Relaxed crystal structures

RbZn11 (I41/amd), relaxed in r2SCAN:
{"group": "I4_1/amd", "origin": 2, "cell": {"a": 10.714, "c": 6.893}, "sites": [["Rb", "4a", 0, 0.75, 0.125], ["Zn", "4b", 0, 0.25, 0.375], ["Zn", "8d", 0, 0, 0.5], ["Zn", "32i", 0.1235, 0.0422, 0.1857]]}

ZrZn11 (I41/amd), relaxed in r2SCAN:
{"group": "I4_1/amd", "origin": 2, "cell": {"a": 10.289, "c": 6.653}, "sites": [["Zr", "4a", 0, 0.75, 0.125], ["Zn", "4b", 0, 0.25, 0.375], ["Zn", "8d", 0, 0, 0.5], ["Zn", "32i", 0.1205, 0.0464, 0.1739]]}

CaZn11 (I41/amd), relaxed in r2SCAN:
{"group": "I4_1/amd", "origin": 2, "cell": {"a": 10.511, "c": 6.728}, "sites": [["Ca", "4a", 0, 0.75, 0.125], ["Zn", "4b", 0, 0.25, 0.375], ["Zn", "8d", 0, 0, 0.5], ["Zn", "32i", 0.1217, 0.0441, 0.1792]]}

PrZn11 (I41/amd), relaxed in r2SCAN:
{"group": "I4_1/amd", "origin": 2, "cell": {"a": 10.509, "c": 6.762}, "sites": [["Pr", "4a", 0, 0.75, 0.125], ["Zn", "4b", 0, 0.25, 0.375], ["Zn", "8d", 0, 0, 0.5], ["Zn", "32i", 0.1226, 0.0442, 0.1791]]}

SrZn11 (I41/amd), relaxed in r2SCAN:
{"group": "I4_1/amd", "origin": 2, "cell": {"a": 10.594, "c": 6.801}, "sites": [["Sr", "4a", 0, 0.75, 0.125], ["Zn", "4b", 0, 0.25, 0.375], ["Zn", "8d", 0, 0, 0.5], ["Zn", "32i", 0.1231, 0.0431, 0.1817]]}

LaZn11 (I41/amd), relaxed in r2SCAN:
{"group": "I4_1/amd", "origin": 2, "cell": {"a": 10.544, "c": 6.796}, "sites": [["La", "4a", 0, 0.75, 0.125], ["Zn", "4b", 0, 0.25, 0.375], ["Zn", "8d", 0, 0, 0.5], ["Zn", "32i", 0.1227, 0.0439, 0.1801]]}

YZn11 (I41/amd), relaxed in r2SCAN:
{"group": "I4_1/amd", "origin": 2, "cell": {"a": 10.431, "c": 6.707}, "sites": [["Y", "4a", 0, 0.75, 0.125], ["Zn", "4b", 0, 0.25, 0.375], ["Zn", "8d", 0, 0, 0.5], ["Zn", "32i", 0.1216, 0.045, 0.1769]]}
